Relaxed point defects in TeZnGeO6 (P42nm)

Each is one defect in a periodic cell, named by the atoms that it adds and removes. Nearby atoms may have rearranged, and its site needn't be the most stable one. Unless it was free, the lattice is the bulk crystal's, which may come from another functional.

Zn in place of one O atom (Ge10O59Te10Zn11, charge +3, atomic moments summing to 0.8 μB), loosely relaxed in r2SCAN:
90
Lattice="4.5713 0 -8.962 9.1427 4.5713 0 4.5713 -9.1427 0" pbc="T T T"
O 10.43 -7.707 -8.888
Te 9.131 -0.068 -8.858
Te 13.631 0.083 -8.892
Te 13.701 4.424 -8.875
O 7.865 -6.074 -8.793
O 12.353 -5.921 -8.753
Te 13.729 -4.581 -8.84
Te 9.17 -4.514 -8.819
O 10.506 -3.161 -8.765
O 7.79 -1.452 -8.779
O 12.352 -1.347 -8.78
O 10.446 1.344 -8.786
O 15.032 1.4 -8.788
O 12.282 3.121 -8.789
O 15.233 -3.28 -8.67
O 10.099 -5.477 -7.467
O 12.814 -3.606 -7.48
O 14.593 -0.828 -7.489
O 8.135 0.875 -7.507
O 12.732 0.938 -7.452
Ge 11.401 -6.886 -7.423
O 14.614 -5.528 -7.446
O 8.154 -3.718 -7.443
Ge 6.865 -2.328 -7.379
Ge 11.442 -2.257 -7.382
Ge 15.842 -2.082 -7.37
O 5.544 -0.957 -7.439
O 10.082 -0.93 -7.443
Ge 11.355 2.241 -7.393
O 5.895 1.416 -5.973
O 7.739 -6.06 -5.941
O 12.236 -6.08 -5.921
Zn 9.184 -4.585 -5.857
Zn 13.644 -4.583 -5.896
O 6.013 -3.146 -5.881
O 10.598 -3.126 -5.905
O 15.141 -3.121 -5.94
O 7.738 -1.48 -5.908
O 12.31 -1.444 -5.888
Zn 9.133 -0.018 -5.886
Zn 13.69 0.031 -5.868
O 10.558 1.427 -5.894
O 12.248 3.147 -5.937
Zn 4.647 -0.152 -5.829
Te 6.854 -6.891 -4.395
Te 6.906 -2.301 -4.388
Te 11.443 -2.288 -4.391
Te 6.789 2.212 -4.431
Te 11.413 2.287 -4.403
O 10.061 3.66 -4.356
O 8.177 -8.29 -4.329
O 5.506 -5.49 -4.292
O 10.068 -5.503 -4.304
O 8.227 -3.698 -4.302
O 12.79 -3.681 -4.309
O 5.519 -0.952 -4.281
O 10.115 -0.901 -4.289
O 8.156 0.849 -4.347
O 12.777 0.92 -4.315
O 5.889 -7.804 -2.955
O 7.817 -5.952 -3.01
Ge 13.639 -4.762 -2.995
Ge 4.603 -4.437 -2.955
O 5.959 -3.192 -2.974
O 10.488 -3.217 -3.005
O 3.208 -1.396 -2.995
O 7.836 -1.388 -2.988
Ge 9.124 0.014 -2.95
O 5.85 1.33 -3.012
O 10.454 1.381 -3.011
O 7.753 3.097 -3.031
Ge 9.158 -4.581 -2.922
O 12.418 -1.371 -2.934
Ge 4.561 -0.061 -2.918
Zn 4.585 -6.897 -1.692
O 12.715 -3.903 -1.536
O 8.241 0.87 -1.466
Zn 7.196 -6.824 -1.385
O 9.986 -5.426 -1.41
O 5.545 -5.302 -1.411
O 3.724 -3.756 -1.408
O 8.362 -3.689 -1.397
Zn 2.285 -2.328 -1.405
Zn 6.898 -2.264 -1.386
Zn 11.089 -2.336 -1.367
O 5.42 -0.883 -1.421
O 9.963 -0.776 -1.407
O 3.699 0.741 -1.428
Zn 6.757 2.222 -1.423
O 9.957 3.66 -1.448

Zn in place of one Te atom (Ge10O60Te9Zn11, charge -4), loosely relaxed in r2SCAN:
90
Lattice="4.5713 0 -8.962 9.1427 4.5713 0 4.5713 -9.1427 0" pbc="T T T"
Te 13.728 -4.566 -8.895
Te 9.109 -4.548 -8.896
Zn 4.565 0.003 -8.92
Te 9.132 -0.003 -8.92
Te 13.753 -0.018 -8.9
O 10.569 -7.697 -8.771
O 7.736 -5.868 -8.824
O 12.369 -5.894 -8.839
O 10.503 -3.19 -8.835
O 15.029 -3.176 -8.826
O 7.835 -1.395 -8.838
O 12.362 -1.38 -8.834
O 10.491 1.325 -8.848
O 15.127 1.301 -8.835
O 12.284 3.129 -8.777
Ge 11.401 -6.872 -7.467
O 14.603 -5.5 -7.474
O 10.063 -5.423 -7.487
O 8.208 -3.591 -7.495
O 12.766 -3.624 -7.495
O 14.653 -0.971 -7.496
O 10.093 -0.944 -7.513
O 8.256 0.925 -7.488
O 12.799 0.856 -7.493
Ge 11.461 2.299 -7.471
O 8.147 -8.138 -7.421
Ge 11.429 -2.284 -7.439
Ge 16.05 -2.338 -7.409
Ge 6.81 -2.229 -7.424
O 5.574 -0.997 -7.427
Zn 4.569 -0.005 -6.085
O 12.255 -6.016 -5.958
O 10.603 1.424 -5.966
O 7.656 -5.932 -5.885
Zn 13.708 -4.568 -5.898
Zn 9.117 -4.546 -5.908
O 6.057 -3.19 -5.894
O 10.575 -3.125 -5.939
O 15.095 -3.074 -5.886
O 7.777 -1.486 -5.893
O 12.27 -1.436 -5.937
Zn 9.16 -0.003 -5.927
Zn 13.745 -0.024 -5.911
O 6.009 1.437 -5.919
O 12.284 3.121 -5.933
O 8.247 -8.203 -4.363
Te 6.863 -6.842 -4.402
O 12.782 -3.658 -4.365
Te 6.86 -2.281 -4.42
Te 11.442 -2.302 -4.416
O 5.518 -0.899 -4.368
O 10.063 -0.936 -4.357
O 12.809 0.933 -4.359
Te 6.847 2.27 -4.427
Te 11.424 2.301 -4.442
O 10.055 3.64 -4.372
O 5.482 -5.467 -4.302
O 10.037 -5.498 -4.341
O 8.211 -3.664 -4.309
O 8.235 0.899 -4.346
O 12.336 -5.951 -3.069
O 10.457 -3.2 -3.05
O 3.26 -1.368 -3.066
O 10.533 1.305 -3.061
O 5.946 -7.772 -3.049
O 7.78 -5.923 -2.983
O 5.919 -3.191 -3.013
O 7.8 -1.359 -3.018
O 12.329 -1.305 -3.046
Ge 4.579 0.01 -2.988
Ge 9.17 -0.018 -2.959
O 5.938 1.349 -3.007
Ge 9.137 -4.582 -2.942
Ge 13.716 -4.575 -2.857
Ge 4.548 -4.54 -2.95
O 12.837 -3.692 -1.592
O 10.011 3.68 -1.589
O 5.399 -5.372 -1.463
O 9.992 -5.409 -1.47
O 3.706 -3.676 -1.467
O 8.3 -3.711 -1.461
O 5.42 -0.855 -1.487
O 10.011 -0.89 -1.471
O 3.727 0.838 -1.492
O 8.321 0.808 -1.472
Zn 6.758 -6.935 -1.388
Zn 11.509 -2.366 -1.418
Zn 6.864 -2.278 -1.431
Zn 2.213 -2.197 -1.434
Zn 6.96 2.359 -1.398

Zn in place of one Te atom (Ge10O60Te9Zn11, charge -3, atomic moments summing to 0.9 μB), loosely relaxed in r2SCAN:
90
Lattice="4.5713 0 -8.962 9.1427 4.5713 0 4.5713 -9.1427 0" pbc="T T T"
Te 13.727 -4.568 -8.896
Te 9.115 -4.549 -8.893
Zn 4.571 0.001 -8.924
Te 9.133 -0.001 -8.915
Te 13.747 -0.017 -8.898
O 10.566 -7.697 -8.779
O 7.751 -5.89 -8.832
O 12.368 -5.894 -8.835
O 10.505 -3.19 -8.833
O 15.048 -3.184 -8.834
O 7.812 -1.383 -8.842
O 12.359 -1.378 -8.831
O 10.493 1.325 -8.843
O 15.112 1.324 -8.842
O 12.287 3.129 -8.785
O 8.166 -8.166 -7.453
Ge 11.401 -6.872 -7.468
O 14.609 -5.5 -7.478
O 10.064 -5.427 -7.485
O 8.198 -3.597 -7.5
O 12.776 -3.618 -7.498
O 5.547 -0.975 -7.456
O 14.663 -0.966 -7.502
O 10.082 -0.949 -7.509
O 8.251 0.927 -7.488
O 12.798 0.86 -7.49
Ge 11.461 2.299 -7.474
Ge 11.428 -2.283 -7.439
Ge 16.053 -2.341 -7.421
Ge 6.805 -2.226 -7.434
Zn 4.569 -0.002 -6.052
O 12.255 -6.013 -5.956
O 10.601 1.428 -5.961
O 7.672 -5.957 -5.901
Zn 13.707 -4.571 -5.91
Zn 9.119 -4.549 -5.911
O 6.042 -3.169 -5.907
O 10.577 -3.126 -5.935
O 15.117 -3.095 -5.901
O 7.751 -1.469 -5.907
O 12.274 -1.436 -5.934
Zn 9.153 0.002 -5.924
Zn 13.747 -0.024 -5.913
O 6.007 1.436 -5.921
O 12.284 3.122 -5.929
O 8.244 -8.212 -4.363
Te 6.864 -6.848 -4.408
O 12.79 -3.654 -4.356
Te 6.857 -2.279 -4.42
Te 11.438 -2.294 -4.42
O 5.501 -0.906 -4.365
Te 6.847 2.274 -4.43
Te 11.429 2.293 -4.442
O 10.053 3.641 -4.362
O 5.483 -5.476 -4.311
O 10.042 -5.493 -4.339
O 8.22 -3.655 -4.315
O 10.068 -0.924 -4.346
O 8.236 0.908 -4.342
O 12.8 0.918 -4.348
O 12.343 -5.941 -3.062
O 5.941 -7.781 -3.045
O 7.778 -5.926 -2.992
O 5.921 -3.196 -3.018
O 10.486 -3.21 -3.034
O 3.231 -1.359 -3.048
O 7.794 -1.355 -3.021
O 12.346 -1.336 -3.027
Ge 4.58 0.011 -2.979
Ge 9.161 -0.012 -2.953
O 10.518 1.336 -3.04
O 5.94 1.352 -3.01
Ge 9.135 -4.582 -2.942
Ge 13.718 -4.577 -2.91
Ge 4.558 -4.546 -2.946
O 12.867 -3.723 -1.553
O 9.988 3.714 -1.551
O 5.404 -5.376 -1.462
O 9.99 -5.411 -1.471
O 3.708 -3.685 -1.464
O 8.304 -3.71 -1.463
O 5.414 -0.857 -1.482
O 10.01 -0.883 -1.469
O 3.728 0.84 -1.489
O 8.316 0.813 -1.468
Zn 6.771 -6.926 -1.388
Zn 11.502 -2.358 -1.418
Zn 6.864 -2.278 -1.431
Zn 2.225 -2.207 -1.432
Zn 6.946 2.351 -1.399

Zn in place of one Ge atom (Ge9O60Te10Zn11, charge -2), loosely relaxed in r2SCAN:
90
Lattice="4.5713 0 -8.962 9.1427 4.5713 0 4.5713 -9.1427 0" pbc="T T T"
Te 9.16 -4.586 -8.91
Te 13.7 -4.562 -8.902
Te 4.57 0.001 -8.893
Te 9.143 0.003 -8.902
Te 13.711 0.007 -8.911
O 10.486 -7.763 -8.798
O 7.779 -5.947 -8.836
O 12.326 -5.908 -8.803
O 10.536 -3.237 -8.813
O 15.076 -3.2 -8.833
O 7.763 -1.38 -8.798
O 12.368 -1.375 -8.809
O 10.524 1.385 -8.783
O 15.085 1.366 -8.85
O 12.342 3.209 -8.831
O 8.194 -8.216 -7.502
O 10.069 -5.517 -7.501
O 14.642 -5.484 -7.508
O 8.226 -3.657 -7.532
O 12.786 -3.623 -7.501
O 5.49 -0.941 -7.5
O 10.077 -0.929 -7.471
O 14.648 -0.921 -7.529
O 8.216 0.932 -7.465
O 12.799 0.939 -7.506
Ge 11.439 -6.87 -7.421
Ge 6.864 -2.297 -7.45
Ge 11.417 -2.271 -7.437
Ge 15.994 -2.279 -7.445
Ge 11.429 2.291 -7.43
O 7.662 -5.959 -5.978
O 6.054 -3.191 -5.982
O 15.101 -3.086 -5.977
O 7.751 -1.49 -5.973
O 12.278 -5.99 -5.938
Zn 9.132 -4.569 -5.923
Zn 13.72 -4.562 -5.914
O 10.589 -3.138 -5.944
O 12.277 -1.438 -5.942
Zn 4.577 -0.002 -5.871
Zn 9.133 -0.01 -5.91
Zn 13.728 -0.007 -5.922
O 10.579 1.429 -5.939
O 6.019 1.457 -5.937
O 12.263 3.12 -5.95
O 8.168 -8.165 -4.451
Te 6.849 -2.284 -4.451
Te 6.866 -6.862 -4.448
O 10.069 -5.447 -4.355
Te 11.43 -2.286 -4.424
O 5.542 -0.983 -4.447
O 8.244 0.927 -4.356
O 12.79 0.879 -4.359
Te 6.869 2.306 -4.409
Te 11.416 2.269 -4.414
O 10.039 3.648 -4.358
O 5.483 -5.504 -4.348
O 8.232 -3.644 -4.348
O 12.798 -3.636 -4.344
O 10.062 -0.937 -4.347
O 5.914 -7.778 -3.029
O 7.773 -5.905 -3.029
O 12.387 -5.881 -3.019
Ge 4.584 -4.57 -2.967
Ge 9.129 -4.573 -2.963
Ge 13.735 -4.564 -2.954
O 5.943 -3.241 -3.033
O 10.498 -3.215 -3.021
O 3.15 -1.428 -3.05
O 7.8 -1.367 -3.033
O 12.358 -1.356 -3.021
Ge 9.123 -0.007 -2.965
O 10.47 1.312 -3.025
O 5.993 1.437 -3.043
Zn 4.574 0.005 -2.944
O 5.427 -5.438 -1.465
O 9.977 -5.405 -1.456
O 3.739 -3.742 -1.463
O 8.289 -3.709 -1.46
O 12.877 -3.713 -1.452
Zn 2.317 -2.266 -1.451
O 9.975 -0.856 -1.462
O 8.287 0.842 -1.458
Zn 6.879 -6.886 -1.432
Zn 6.835 -2.255 -1.44
Zn 11.423 -2.286 -1.439
Zn 6.829 2.27 -1.439
O 9.995 3.733 -1.448
O 5.453 -0.881 -1.315
O 3.693 0.89 -1.314

Zn in place of one Ge atom (Ge9O60Te10Zn11, charge -1, atomic moments summing to 0.9 μB), loosely relaxed in r2SCAN:
90
Lattice="4.5713 0 -8.962 9.1427 4.5713 0 4.5713 -9.1427 0" pbc="T T T"
Te 9.152 -4.584 -8.913
Te 13.708 -4.564 -8.903
Te 4.569 -0.001 -8.897
Te 9.142 0.003 -8.854
Te 13.711 0.008 -8.911
O 10.509 -7.769 -8.814
O 7.777 -5.945 -8.832
O 12.336 -5.931 -8.818
O 10.525 -3.214 -8.828
O 15.083 -3.205 -8.83
O 7.768 -1.368 -8.806
O 12.344 -1.368 -8.819
O 10.516 1.375 -8.793
O 15.086 1.368 -8.844
O 12.341 3.209 -8.829
O 8.212 -8.209 -7.498
O 10.073 -5.503 -7.509
O 14.64 -5.494 -7.51
O 8.225 -3.647 -7.529
O 12.783 -3.636 -7.508
O 5.495 -0.933 -7.499
O 10.077 -0.939 -7.469
O 14.639 -0.929 -7.527
O 8.211 0.938 -7.463
O 12.794 0.935 -7.509
Ge 11.429 -6.858 -7.42
Ge 6.86 -2.296 -7.448
Ge 11.428 -2.284 -7.431
Ge 15.993 -2.279 -7.442
Ge 11.431 2.29 -7.429
O 7.674 -5.969 -5.97
O 6.043 -3.177 -5.974
O 15.117 -3.1 -5.97
O 7.734 -1.475 -5.966
O 12.276 -5.991 -5.94
Zn 9.134 -4.566 -5.923
Zn 13.723 -4.568 -5.915
O 10.59 -3.142 -5.945
O 12.276 -1.44 -5.944
Zn 4.576 0.001 -5.89
Zn 9.137 -0.01 -5.897
Zn 13.722 -0.005 -5.922
O 10.579 1.427 -5.942
O 6.017 1.458 -5.939
O 12.266 3.122 -5.949
O 8.185 -8.178 -4.431
Te 6.862 -6.859 -4.447
O 10.065 -5.453 -4.356
Te 6.851 -2.286 -4.447
Te 11.432 -2.289 -4.424
O 5.527 -0.963 -4.429
O 8.24 0.924 -4.355
O 12.79 0.883 -4.36
Te 6.868 2.306 -4.408
Te 11.417 2.271 -4.416
O 10.043 3.649 -4.358
O 5.489 -5.496 -4.345
O 8.225 -3.649 -4.345
O 12.809 -3.632 -4.345
O 10.052 -0.945 -4.342
O 5.932 -7.782 -3.023
O 7.781 -5.919 -3.024
O 12.386 -5.881 -3.023
Ge 4.574 -4.571 -2.969
Ge 9.137 -4.573 -2.965
Ge 13.734 -4.567 -2.958
O 5.932 -3.224 -3.026
O 10.501 -3.219 -3.021
O 3.153 -1.428 -3.044
O 7.782 -1.36 -3.026
O 12.355 -1.355 -3.021
Ge 9.126 -0.004 -2.962
O 10.471 1.313 -3.029
O 5.992 1.434 -3.036
Zn 4.572 0.005 -2.945
O 5.427 -5.433 -1.467
O 9.977 -5.409 -1.457
O 3.737 -3.736 -1.464
O 8.289 -3.712 -1.462
O 12.882 -3.711 -1.454
Zn 2.304 -2.274 -1.454
O 9.972 -0.859 -1.461
O 8.286 0.842 -1.457
Zn 6.873 -6.877 -1.434
Zn 6.842 -2.262 -1.44
Zn 11.422 -2.287 -1.438
Zn 6.844 2.28 -1.442
O 9.997 3.734 -1.449
O 5.429 -0.86 -1.348
O 3.714 0.867 -1.349

Te in place of one O atom (Ge10O59Te11Zn10, charge +2), loosely relaxed in r2SCAN:
90
Lattice="4.5713 0 -8.962 9.1427 4.5713 0 4.5713 -9.1427 0" pbc="T T T"
O 10.592 -7.823 -8.852
Te 9.138 -4.581 -8.905
Te 13.623 -4.527 -8.889
O 15.14 -3.305 -8.904
Te 13.694 -0.081 -8.87
Te 4.668 -0.017 -8.882
O 12.319 3.269 -8.923
O 7.722 -5.906 -8.812
O 12.274 -5.883 -8.825
O 10.567 -3.29 -8.799
O 7.593 -1.416 -8.798
O 12.25 -1.338 -8.833
Te 8.984 -0.162 -8.843
O 10.523 1.17 -8.844
O 15.052 1.263 -8.84
O 14.603 -5.572 -7.586
O 12.79 0.955 -7.552
O 8.269 -8.201 -7.531
Ge 11.408 -6.854 -7.47
O 10.011 -5.556 -7.525
O 8.219 -3.628 -7.512
O 12.839 -3.569 -7.475
Ge 16.029 -2.342 -7.457
O 9.962 -1.051 -7.477
O 14.589 -1.054 -7.513
O 5.433 -1.022 -7.476
O 8.25 0.948 -7.51
Ge 11.476 2.339 -7.487
Ge 6.791 -2.367 -7.408
Ge 11.394 -2.307 -7.418
O 6.025 1.416 -6.068
O 7.695 -5.993 -5.972
O 12.26 -5.98 -5.988
O 15.254 -3.218 -5.958
O 7.621 -1.429 -5.958
O 12.216 -1.409 -5.964
O 10.624 1.393 -6.037
O 12.299 3.13 -5.972
Zn 9.145 -4.574 -5.932
Zn 13.756 -4.616 -5.938
O 5.984 -3.197 -5.93
O 10.65 -3.227 -5.933
Zn 13.706 -0.061 -5.923
Zn 4.557 0.049 -5.892
Zn 9.156 -0.038 -5.918
Te 6.898 -6.848 -4.457
Te 11.431 -6.849 -4.515
Te 11.438 2.208 -4.498
O 5.453 -5.572 -4.359
O 8.233 -3.554 -4.382
O 12.963 -3.553 -4.381
Te 11.491 -2.35 -4.434
Te 6.816 -2.271 -4.438
O 10.038 -1.087 -4.365
O 8.338 0.879 -4.386
O 12.837 0.908 -4.371
O 10.152 3.621 -4.429
O 8.385 -8.127 -4.253
O 9.964 -5.438 -4.314
O 5.449 -0.915 -4.318
O 12.543 -5.74 -3.139
Ge 9.18 -0.084 -3.062
O 10.53 1.261 -3.077
O 6.069 -7.834 -3.034
O 7.695 -5.848 -3.033
Ge 4.586 -4.597 -2.968
Ge 13.931 -4.569 -3.024
Ge 9.006 -4.508 -3.019
O 5.932 -3.258 -3.047
O 10.6 -3.32 -2.959
O 3.13 -1.418 -3.043
O 7.703 -1.313 -3.022
O 12.33 -1.319 -3.042
Ge 4.453 -0.184 -2.896
Te 6.393 1.485 -1.832
Zn 11.539 -4.912 -1.71
O 5.385 -5.456 -1.465
O 9.751 -5.492 -1.469
O 3.733 -3.737 -1.467
O 8.286 -3.642 -1.476
Zn 2.219 -2.41 -1.46
O 9.913 -0.857 -1.483
O 8.236 0.785 -1.532
O 10.054 3.714 -1.46
Zn 6.86 -6.834 -1.446
O 12.995 -3.642 -1.441
Zn 6.799 -2.33 -1.44
Zn 11.469 -2.099 -1.441
O 5.193 -1.122 -1.353
O 3.699 0.8 -1.404

Te in place of one O atom (Ge10O59Te11Zn10, charge +4), loosely relaxed in r2SCAN:
90
Lattice="4.5713 0 -8.962 9.1427 4.5713 0 4.5713 -9.1427 0" pbc="T T T"
Te 9.087 -0.152 -8.955
Te 13.694 -0.045 -8.957
Te 9.043 -4.446 -8.949
O 12.343 -1.41 -8.854
O 7.801 -5.919 -8.83
O 10.452 -3.172 -8.829
O 15.225 -3.208 -8.767
O 7.716 -1.445 -8.846
O 14.961 1.398 -8.834
O 12.286 3.171 -8.833
O 12.574 -5.965 -8.74
O 10.239 1.504 -8.683
O 12.78 -3.609 -7.558
Te 10.265 -7.218 -7.524
O 14.646 -5.439 -7.467
O 8.092 -3.62 -7.526
O 10.087 -0.928 -7.54
O 14.626 -0.909 -7.526
O 8.089 0.744 -7.522
O 12.719 0.808 -7.525
Ge 11.581 2.176 -7.451
O 9.948 -5.35 -7.434
Ge 6.734 -2.308 -7.399
Ge 11.425 -2.274 -7.448
Ge 16.013 -2.132 -7.371
O 5.503 -0.932 -7.443
O 8.417 -7.884 -7.283
Ge 8.849 2.347 -7.259
O 10.301 1.553 -6.106
O 12.314 -6.101 -5.99
O 10.543 -3.082 -5.967
O 12.276 -1.451 -5.956
O 12.228 3.013 -5.955
O 7.665 -5.865 -5.865
Zn 9.024 -4.367 -5.875
Zn 13.681 -4.275 -5.929
O 5.917 -3.154 -5.902
O 15.198 -3.064 -5.949
O 7.657 -1.527 -5.921
Zn 9.134 -0.27 -5.894
Zn 4.458 -0.214 -5.863
Zn 13.709 -0.047 -5.899
O 5.821 1.389 -5.72
O 10.04 3.708 -4.465
Te 6.865 -6.828 -4.391
O 10.122 -5.446 -4.4
O 12.723 -3.662 -4.394
Te 6.782 -2.311 -4.397
Te 11.402 -2.261 -4.435
O 8.147 0.855 -4.397
O 12.654 0.882 -4.387
Te 6.866 2.284 -4.364
Te 11.333 2.284 -4.4
O 8.154 -8.258 -4.344
O 5.488 -5.474 -4.316
O 8.16 -3.655 -4.288
O 5.452 -0.919 -4.31
O 10.076 -0.876 -4.331
Ge 13.699 -4.549 -3.08
O 10.453 -3.16 -3.052
O 10.368 1.368 -3.057
O 5.906 -7.74 -2.992
O 12.389 -5.976 -3.037
O 7.862 -5.932 -3.012
Ge 4.529 -4.591 -2.988
Ge 9.19 -4.551 -3
O 5.835 -3.223 -3.003
O 3.166 -1.373 -3.047
O 7.747 -1.377 -3.031
O 12.372 -1.38 -3.034
Ge 4.503 0.018 -2.975
Ge 9.058 -0.021 -2.971
O 5.848 1.388 -2.998
O 12.745 -3.84 -1.652
O 9.95 3.594 -1.683
O 10.058 -5.325 -1.478
O 3.661 -3.731 -1.535
O 8.282 -3.7 -1.5
Zn 2.224 -2.354 -1.461
Zn 6.837 -2.289 -1.455
Zn 11.467 -2.287 -1.456
O 9.979 -0.85 -1.498
O 5.405 -0.832 -1.505
O 8.2 0.809 -1.455
Zn 7.002 -6.688 -1.422
O 5.411 -5.433 -1.363
O 3.61 0.801 -1.406
Zn 6.774 2.258 -1.445
Te 9.129 4.408 -0.193
Te 9.199 -4.416 -0.021

Te in place of one O atom (Ge10O59Te11Zn10, charge +6), loosely relaxed in r2SCAN:
90
Lattice="4.5713 0 -8.962 9.1427 4.5713 0 4.5713 -9.1427 0" pbc="T T T"
Te 9.074 -0.198 -8.959
Te 13.673 -0.058 -8.956
O 12.35 -1.44 -8.852
O 7.779 -5.896 -8.845
O 10.436 -3.16 -8.834
O 15.199 -3.197 -8.792
O 7.729 -1.494 -8.845
O 14.906 1.432 -8.819
O 12.214 3.105 -8.8
O 12.568 -6.006 -8.746
O 10.235 1.493 -8.631
O 8.515 -8.042 -7.639
O 5.522 -0.801 -7.589
Te 10.638 -7.088 -7.483
O 9.976 -5.335 -7.453
O 8.094 -3.654 -7.524
O 12.746 -3.644 -7.541
O 10.094 -0.922 -7.534
O 14.625 -0.893 -7.525
O 8.098 0.731 -7.511
O 12.71 0.759 -7.5
O 14.634 -5.402 -7.45
Ge 6.765 -2.351 -7.43
Ge 11.417 -2.287 -7.442
Ge 15.986 -2.118 -7.433
Ge 11.596 2.107 -7.376
Ge 8.954 2.311 -7.304
O 12.185 -6.213 -6.157
O 10.299 1.553 -6.076
O 10.525 -3.076 -5.952
O 15.241 -3.086 -5.997
O 7.59 -1.473 -5.965
O 7.776 -5.992 -5.949
Zn 9.026 -4.393 -5.882
Zn 13.699 -4.231 -5.906
O 5.873 -3.107 -5.948
O 12.29 -1.48 -5.947
Zn 9.138 -0.317 -5.882
Zn 4.464 -0.153 -5.874
Zn 13.704 -0.054 -5.89
O 12.242 3.03 -5.945
O 10.316 -7.708 -5.735
O 8.137 -8.287 -4.352
Te 6.885 -6.835 -4.427
O 5.532 -5.463 -4.352
O 10.15 -5.419 -4.392
Te 6.762 -2.3 -4.418
Te 11.403 -2.266 -4.426
O 8.133 0.89 -4.407
O 12.635 0.882 -4.378
Te 11.34 2.3 -4.365
O 10.01 3.702 -4.434
O 12.717 -3.698 -4.346
O 8.152 -3.647 -4.318
O 5.423 -0.917 -4.324
O 10.089 -0.853 -4.31
Te 6.847 2.293 -4.308
O 7.891 -5.942 -3.054
O 7.735 -1.363 -3.057
O 5.912 -7.727 -3.008
O 12.403 -5.95 -2.967
Ge 4.547 -4.601 -2.992
Ge 9.177 -4.53 -2.995
Ge 13.733 -4.523 -3.013
O 5.83 -3.219 -3.024
O 10.467 -3.16 -3.022
O 3.136 -1.36 -3
O 12.408 -1.405 -3.038
Ge 4.485 -0.004 -2.973
Ge 9.042 -0.005 -2.967
O 5.822 1.386 -2.99
O 10.326 1.42 -3.025
Zn 7.009 -6.69 -1.473
O 10.043 -5.328 -1.46
O 3.658 -3.739 -1.547
O 8.254 -3.711 -1.505
O 12.855 -3.734 -1.461
Zn 6.831 -2.293 -1.469
Zn 11.437 -2.222 -1.459
O 5.417 -0.832 -1.509
O 9.969 -0.822 -1.503
O 10.03 3.763 -1.478
O 5.424 -5.432 -1.379
Zn 2.191 -2.381 -1.443
O 3.622 0.795 -1.395
O 8.169 0.809 -1.439
Zn 6.68 2.194 -1.411
Te 4.475 -4.452 -0.008
Te 9.173 -4.407 -0.017
Te 8.971 4.361 -0.048

Te in place of one O atom (Ge10O59Te11Zn10, charge +5, atomic moments summing to 0.8 μB), loosely relaxed in r2SCAN:
90
Lattice="4.5713 0 -8.962 9.1427 4.5713 0 4.5713 -9.1427 0" pbc="T T T"
Te 9.077 -0.183 -8.96
Te 13.691 -0.058 -8.954
O 12.356 -1.435 -8.851
O 12.578 -5.991 -8.75
O 7.79 -5.902 -8.844
O 10.438 -3.162 -8.833
O 15.202 -3.196 -8.783
O 7.718 -1.471 -8.848
O 14.936 1.412 -8.827
O 12.278 3.171 -8.805
O 10.239 1.511 -8.649
O 8.464 -7.959 -7.467
Te 10.505 -7.13 -7.481
O 14.638 -5.409 -7.455
O 8.092 -3.636 -7.527
O 12.752 -3.639 -7.547
O 5.508 -0.88 -7.486
O 10.097 -0.922 -7.54
O 14.64 -0.906 -7.524
O 8.098 0.729 -7.521
O 12.714 0.78 -7.514
O 9.96 -5.333 -7.444
Ge 6.748 -2.329 -7.417
Ge 11.421 -2.284 -7.445
Ge 16.021 -2.142 -7.408
Ge 11.61 2.154 -7.42
Ge 8.923 2.318 -7.296
O 12.201 -6.198 -6.115
O 10.305 1.556 -6.098
O 10.527 -3.075 -5.96
O 15.225 -3.072 -5.971
O 12.288 -1.474 -5.952
O 7.737 -5.943 -5.906
Zn 9.017 -4.373 -5.876
Zn 13.698 -4.244 -5.917
O 5.894 -3.129 -5.926
O 7.627 -1.505 -5.943
Zn 9.136 -0.293 -5.891
Zn 4.438 -0.163 -5.868
Zn 13.708 -0.056 -5.899
O 12.237 3.022 -5.946
O 5.75 1.416 -5.707
O 10.012 3.697 -4.455
Te 6.873 -6.829 -4.405
O 10.136 -5.43 -4.394
O 12.712 -3.695 -4.369
Te 6.767 -2.303 -4.407
Te 11.403 -2.266 -4.431
O 8.134 0.87 -4.404
O 12.64 0.878 -4.387
Te 11.334 2.29 -4.383
O 8.137 -8.274 -4.339
O 5.517 -5.46 -4.337
O 8.149 -3.653 -4.299
O 5.436 -0.912 -4.322
O 10.083 -0.864 -4.323
Te 6.849 2.283 -4.325
O 5.901 -7.73 -3.003
O 12.394 -5.968 -3.003
O 7.878 -5.938 -3.032
Ge 4.536 -4.594 -2.994
Ge 9.183 -4.54 -2.995
Ge 13.715 -4.543 -3.037
O 5.827 -3.214 -3.014
O 10.458 -3.158 -3.037
O 3.151 -1.37 -3.028
O 7.74 -1.37 -3.044
O 12.396 -1.397 -3.041
Ge 4.493 0.003 -2.973
Ge 9.047 -0.015 -2.968
O 5.834 1.387 -2.98
O 10.343 1.392 -3.045
O 12.791 -3.785 -1.552
O 9.973 3.66 -1.594
Zn 6.998 -6.693 -1.453
O 10.056 -5.323 -1.469
O 3.654 -3.732 -1.548
O 8.264 -3.707 -1.504
Zn 2.195 -2.37 -1.457
Zn 6.835 -2.293 -1.463
Zn 11.45 -2.252 -1.457
O 5.413 -0.835 -1.507
O 9.977 -0.837 -1.504
O 5.418 -5.427 -1.375
O 3.616 0.795 -1.4
O 8.186 0.805 -1.441
Zn 6.747 2.243 -1.416
Te 9.086 4.424 -0.096
Te 4.465 -4.445 -0.006
Te 9.184 -4.411 -0.021
